Relaxed structures from a DFT study of Al(C2H5)2Cp adsorbed on Al/Rh-terminated RhAl(110)

They can include metastable forms and reference structures, such as a clean host or a free molecule. Learned potentials proposed many of the starting structures, and made any amorphous part.

A slab (Al57C9H15Rh56), relaxed in rev-vdW-DF2 with the first 56 atoms held:
137
Lattice="14.6469 0 0 -4.8823 12.0831 0 0 0 25" pbc="T T F"
Al 3.662 0 6
Al 10.985 0 6
Rh 1.221 0.863 6
Rh 8.544 0.863 6
Al 6.103 1.726 6
Al 13.426 1.726 6
Rh 3.662 2.589 6
Rh 10.985 2.589 6
Al 1.221 3.452 6
Al 8.544 3.452 6
Rh -1.221 4.315 6
Rh 6.103 4.315 6
Al 3.662 5.178 6
Al 10.985 5.178 6
Rh 1.221 6.042 6
Rh 8.544 6.042 6
Al -1.221 6.905 6
Al 6.103 6.905 6
Rh 3.662 7.768 6
Rh 10.985 7.768 6
Al 1.221 8.631 6
Al 8.544 8.631 6
Rh -1.221 9.494 6
Rh 6.103 9.494 6
Al -3.662 10.357 6
Al 3.662 10.357 6
Rh 1.221 11.22 6
Rh 8.544 11.22 6
Al 0 0 8.114
Al 7.323 0 8.114
Rh 4.882 0.863 8.114
Rh 12.206 0.863 8.114
Al 2.441 1.726 8.114
Al 9.765 1.726 8.114
Rh 0 2.589 8.114
Rh 7.323 2.589 8.114
Al 4.882 3.452 8.114
Al 12.206 3.452 8.114
Rh 2.441 4.315 8.114
Rh 9.765 4.315 8.114
Al 0 5.178 8.114
Al 7.323 5.178 8.114
Rh -2.441 6.042 8.114
Rh 4.882 6.042 8.114
Al 2.441 6.905 8.114
Al 9.765 6.905 8.114
Rh 0 7.768 8.114
Rh 7.323 7.768 8.114
Al -2.441 8.631 8.114
Al 4.882 8.631 8.114
Rh 2.441 9.494 8.114
Rh 9.765 9.494 8.114
Al 0 10.357 8.114
Al 7.323 10.357 8.114
Rh -2.441 11.22 8.114
Rh 4.882 11.22 8.114
Rh 1.219 0.87 10.181
Rh 8.53 0.89 10.197
Al 13.429 1.73 10.239
Rh 3.649 2.613 10.209
Rh 10.986 2.594 10.18
Rh -1.224 4.313 10.179
Rh 6.101 4.302 10.233
Al 10.988 5.182 10.239
Rh 1.23 6.015 10.19
Rh 8.542 6.041 10.176
Al -1.226 6.908 10.234
Rh 3.686 7.741 10.191
Rh 10.981 7.767 10.183
Al 1.213 8.641 10.226
Al 8.547 8.634 10.241
Rh -1.229 9.497 10.176
Rh 6.112 9.488 10.176
Al -3.661 10.359 10.242
Al 3.661 10.356 10.228
Rh 1.216 11.224 10.166
Rh 8.548 11.223 10.181
Al -1.233 12.072 10.211
Al 6.109 12.08 10.233
Al 6.114 1.724 10.261
Al 1.214 3.451 10.255
Al 8.544 3.45 10.256
Al 3.661 5.178 10.262
Al 6.107 6.909 10.254
Rh 4.896 0.841 12.241
Rh 12.218 0.864 12.243
Rh 9.767 4.326 12.242
Rh 12.201 6.048 12.247
Rh -0.014 7.775 12.228
Rh 2.443 9.492 12.226
Rh 9.77 9.502 12.245
Rh -2.422 11.228 12.242
Rh 4.888 11.216 12.23
Rh -0.001 2.59 12.252
Al 7.331 5.2 12.323
Al 2.388 6.971 12.322
Rh 7.332 7.78 12.255
Al 0.015 0 12.416
Al 2.457 1.708 12.391
Al 9.81 1.699 12.364
Al 4.874 3.434 12.398
Al 12.207 3.457 12.425
Rh 2.45 4.352 12.376
Al -0.036 5.192 12.381
Rh 4.851 6.027 12.376
Al 9.777 6.92 12.425
Al -2.438 8.642 12.428
Al 4.884 8.658 12.383
Al 0.007 10.347 12.449
Al 7.329 10.369 12.419
Al 2.449 12.037 12.379
Rh 7.379 2.563 12.459
Al 5.74 1.919 14.334
C 2.708 5.253 14.427
C 3.935 6.09 14.427
C 3.103 3.878 14.47
C 5.069 5.217 14.463
H 8.394 3.708 14.595
C 4.602 3.788 14.642
C 7.801 2.786 14.706
H 1.769 5.624 14.842
H 3.934 7.097 14.847
H 9.642 1.628 14.936
H 2.459 3.116 14.913
H 6.015 5.539 14.903
H 8.206 0.722 15.405
C 8.653 1.728 15.415
H 7.021 3.149 15.421
H 4.808 3.491 15.693
H 4.327 0.544 15.872
H 1.068 11.981 15.874
C 5.387 0.844 15.967
H 8.837 2.006 16.467
C 5.636 1.478 17.342
H 6.692 1.75 17.489
H 5.041 2.395 17.491
H 5.364 0.796 18.164

A slab (Al57C9H15Rh56), relaxed in rev-vdW-DF2 with the first 56 atoms held:
137
Lattice="14.6469 0 0 -4.8823 12.0831 0 0 0 25" pbc="T T F"
Al 3.662 0 6
Al 10.985 0 6
Rh 1.221 0.863 6
Rh 8.544 0.863 6
Al 6.103 1.726 6
Al 13.426 1.726 6
Rh 3.662 2.589 6
Rh 10.985 2.589 6
Al 1.221 3.452 6
Al 8.544 3.452 6
Rh -1.221 4.315 6
Rh 6.103 4.315 6
Al 3.662 5.178 6
Al 10.985 5.178 6
Rh 1.221 6.042 6
Rh 8.544 6.042 6
Al -1.221 6.905 6
Al 6.103 6.905 6
Rh 3.662 7.768 6
Rh 10.985 7.768 6
Al 1.221 8.631 6
Al 8.544 8.631 6
Rh -1.221 9.494 6
Rh 6.103 9.494 6
Al -3.662 10.357 6
Al 3.662 10.357 6
Rh 1.221 11.22 6
Rh 8.544 11.22 6
Al 0 0 8.114
Al 7.323 0 8.114
Rh 4.882 0.863 8.114
Rh 12.206 0.863 8.114
Al 2.441 1.726 8.114
Al 9.765 1.726 8.114
Rh 0 2.589 8.114
Rh 7.323 2.589 8.114
Al 4.882 3.452 8.114
Al 12.206 3.452 8.114
Rh 2.441 4.315 8.114
Rh 9.765 4.315 8.114
Al 0 5.178 8.114
Al 7.323 5.178 8.114
Rh -2.441 6.042 8.114
Rh 4.882 6.042 8.114
Al 2.441 6.905 8.114
Al 9.765 6.905 8.114
Rh 0 7.768 8.114
Rh 7.323 7.768 8.114
Al -2.441 8.631 8.114
Al 4.882 8.631 8.114
Rh 2.441 9.494 8.114
Rh 9.765 9.494 8.114
Al 0 10.357 8.114
Al 7.323 10.357 8.114
Rh -2.441 11.22 8.114
Rh 4.882 11.22 8.114
Al 3.66 -0.001 10.242
Rh 1.224 0.866 10.181
Rh 8.521 0.885 10.189
Al 13.434 1.727 10.232
Rh 3.665 2.588 10.181
Rh 10.974 2.619 10.193
Al 1.224 3.455 10.242
Rh -1.218 4.319 10.181
Rh 6.12 4.296 10.208
Al 3.648 5.172 10.212
Rh 1.218 6.04 10.182
Rh 8.532 6.042 10.232
Al -1.218 6.906 10.241
Rh 3.656 7.766 10.17
Rh 10.987 7.765 10.176
Al 1.219 8.63 10.236
Rh -1.224 9.494 10.181
Rh 6.126 9.462 10.194
Al -3.656 10.361 10.239
Al 3.657 10.353 10.228
Rh 1.212 11.222 10.174
Rh 8.555 11.213 10.174
Al 6.108 12.077 10.223
Al 6.096 1.721 10.254
Al 8.544 3.451 10.262
Al 10.992 5.179 10.255
Al 6.105 6.915 10.261
Al 8.545 8.63 10.256
Rh 12.224 0.87 12.228
Rh 0.009 2.593 12.244
Rh 2.459 4.332 12.243
Rh 4.869 6.064 12.241
Rh 0.004 7.769 12.243
Rh 2.425 9.494 12.24
Rh 9.779 9.495 12.242
Rh -2.443 11.225 12.25
Rh 4.876 11.211 12.218
Rh 4.877 0.861 12.251
Al 9.817 1.656 12.32
Rh -2.427 6.044 12.253
Al 9.79 6.905 12.322
Al 0.008 0.006 12.428
Al 2.443 1.734 12.415
Rh 7.359 2.583 12.376
Al 4.872 3.472 12.39
Al 12.239 3.45 12.387
Rh 9.739 4.288 12.375
Al 0.023 5.184 12.423
Al 7.305 5.176 12.398
Al -2.424 8.642 12.425
Al 4.837 8.65 12.381
Al -0.009 10.352 12.425
Al 7.312 10.407 12.363
Al 2.434 12.046 12.382
Al 2.437 6.914 12.452
Rh 7.321 7.83 12.46
Al 6.168 6.499 14.334
C 8.292 2.524 14.426
C 9.492 3.399 14.426
C 7.129 3.358 14.47
C 9.051 4.76 14.464
C 7.548 4.8 14.642
H 8.75 8.393 14.592
C 7.681 8.148 14.706
H 8.326 1.515 14.84
H 10.441 3.061 14.846
H 6.195 3.007 14.912
H 9.671 5.543 14.904
H 7.22 10.272 14.939
H 7.759 7.29 15.42
H 5.878 9.23 15.407
C 6.977 9.307 15.417
H 7.336 5.094 15.693
H 4.387 5.647 15.871
H 4.352 7.395 15.88
C 5.039 6.534 15.969
H 7.301 9.383 16.469
C 5.721 6.538 17.343
H 6.359 5.65 17.492
H 6.36 7.422 17.488
H 4.989 6.534 18.166

A slab (Al57C9H15Rh56), relaxed in rev-vdW-DF2 with the first 56 atoms held:
137
Lattice="14.6469 0 0 -4.8823 12.0831 0 0 0 25" pbc="T T F"
Al 3.662 0 6
Al 10.985 0 6
Rh 1.221 0.863 6
Rh 8.544 0.863 6
Al 6.103 1.726 6
Al 13.426 1.726 6
Rh 3.662 2.589 6
Rh 10.985 2.589 6
Al 1.221 3.452 6
Al 8.544 3.452 6
Rh -1.221 4.315 6
Rh 6.103 4.315 6
Al 3.662 5.178 6
Al 10.985 5.178 6
Rh 1.221 6.042 6
Rh 8.544 6.042 6
Al -1.221 6.905 6
Al 6.103 6.905 6
Rh 3.662 7.768 6
Rh 10.985 7.768 6
Al 1.221 8.631 6
Al 8.544 8.631 6
Rh -1.221 9.494 6
Rh 6.103 9.494 6
Al -3.662 10.357 6
Al 3.662 10.357 6
Rh 1.221 11.22 6
Rh 8.544 11.22 6
Al 0 0 8.114
Al 7.323 0 8.114
Rh 4.882 0.863 8.114
Rh 12.206 0.863 8.114
Al 2.441 1.726 8.114
Al 9.765 1.726 8.114
Rh 0 2.589 8.114
Rh 7.323 2.589 8.114
Al 4.882 3.452 8.114
Al 12.206 3.452 8.114
Rh 2.441 4.315 8.114
Rh 9.765 4.315 8.114
Al 0 5.178 8.114
Al 7.323 5.178 8.114
Rh -2.441 6.042 8.114
Rh 4.882 6.042 8.114
Al 2.441 6.905 8.114
Al 9.765 6.905 8.114
Rh 0 7.768 8.114
Rh 7.323 7.768 8.114
Al -2.441 8.631 8.114
Al 4.882 8.631 8.114
Rh 2.441 9.494 8.114
Rh 9.765 9.494 8.114
Al 0 10.357 8.114
Al 7.323 10.357 8.114
Rh -2.441 11.22 8.114
Rh 4.882 11.22 8.114
Rh 1.213 0.888 10.189
Rh 8.545 0.863 10.179
Al 6.101 1.722 10.237
Rh 3.664 2.591 10.178
Rh 10.991 2.594 10.241
Rh -1.208 4.29 10.212
Rh 6.098 4.311 10.176
Al 3.658 5.176 10.238
Rh 1.222 6.036 10.18
Rh 8.553 6.023 10.193
Al -1.212 6.912 10.213
Al 6.095 6.91 10.233
Rh 3.658 7.764 10.181
Rh 10.991 7.765 10.164
Al 1.22 8.63 10.241
Al 8.545 8.633 10.229
Rh -1.211 9.49 10.176
Rh 6.095 9.498 10.178
Al -3.652 10.347 10.225
Al 3.66 10.354 10.241
Rh 1.226 11.221 10.182
Rh 8.523 11.243 10.188
Al -1.214 12.078 10.233
Al 13.428 1.727 10.265
Al 1.228 3.455 10.251
Al 8.547 3.456 10.253
Al 10.974 5.176 10.265
Al 6.1 12.079 10.256
Rh 4.887 0.856 12.246
Rh 7.316 2.585 12.239
Rh 2.443 4.316 12.25
Rh 4.865 6.045 12.243
Rh 12.187 6.061 12.249
Rh -0.018 7.76 12.24
Rh 7.32 7.768 12.235
Rh 2.437 9.488 12.245
Rh 9.765 9.495 12.224
Rh -2.426 11.212 12.227
Al 9.753 1.705 12.344
Al 7.264 5.211 12.338
Rh 4.875 11.209 12.256
Al -4.828 12.017 12.32
Rh 12.252 0.864 12.374
Al 2.479 1.711 12.379
Rh 0.004 2.557 12.37
Al 4.878 3.446 12.421
Al 12.221 3.474 12.435
Rh 9.742 4.332 12.389
Al -0.016 5.198 12.387
Al 2.424 6.907 12.416
Al 9.763 6.954 12.372
Al -2.446 8.638 12.444
Al 4.878 8.62 12.422
Al -0.001 10.347 12.429
Al 7.323 10.327 12.384
Al 2.43 12.071 12.427
H 8.464 4.312 14.319
C 13.217 0.798 14.418
C -0.22 1.659 14.421
Al 11.351 4.987 14.404
C 12.065 1.646 14.462
C -0.646 3.025 14.471
C 12.501 3.085 14.625
H 0.725 1.306 14.836
H 8.354 11.873 14.834
H 11.133 1.305 14.911
H -0.018 3.803 14.911
C 9.395 4.441 14.907
H 9.263 2.319 15.41
H 9.22 5.417 15.401
H 12.265 3.409 15.663
H -1.498 6.219 15.735
H 11.643 7.11 15.756
C 9.39 3.284 15.923
C 12.063 6.097 15.901
H 10.299 3.219 16.539
H 8.54 3.392 16.618
C 11.789 5.622 17.335
H 12.236 4.634 17.54
H 10.711 5.537 17.543
H -2.441 6.315 18.084
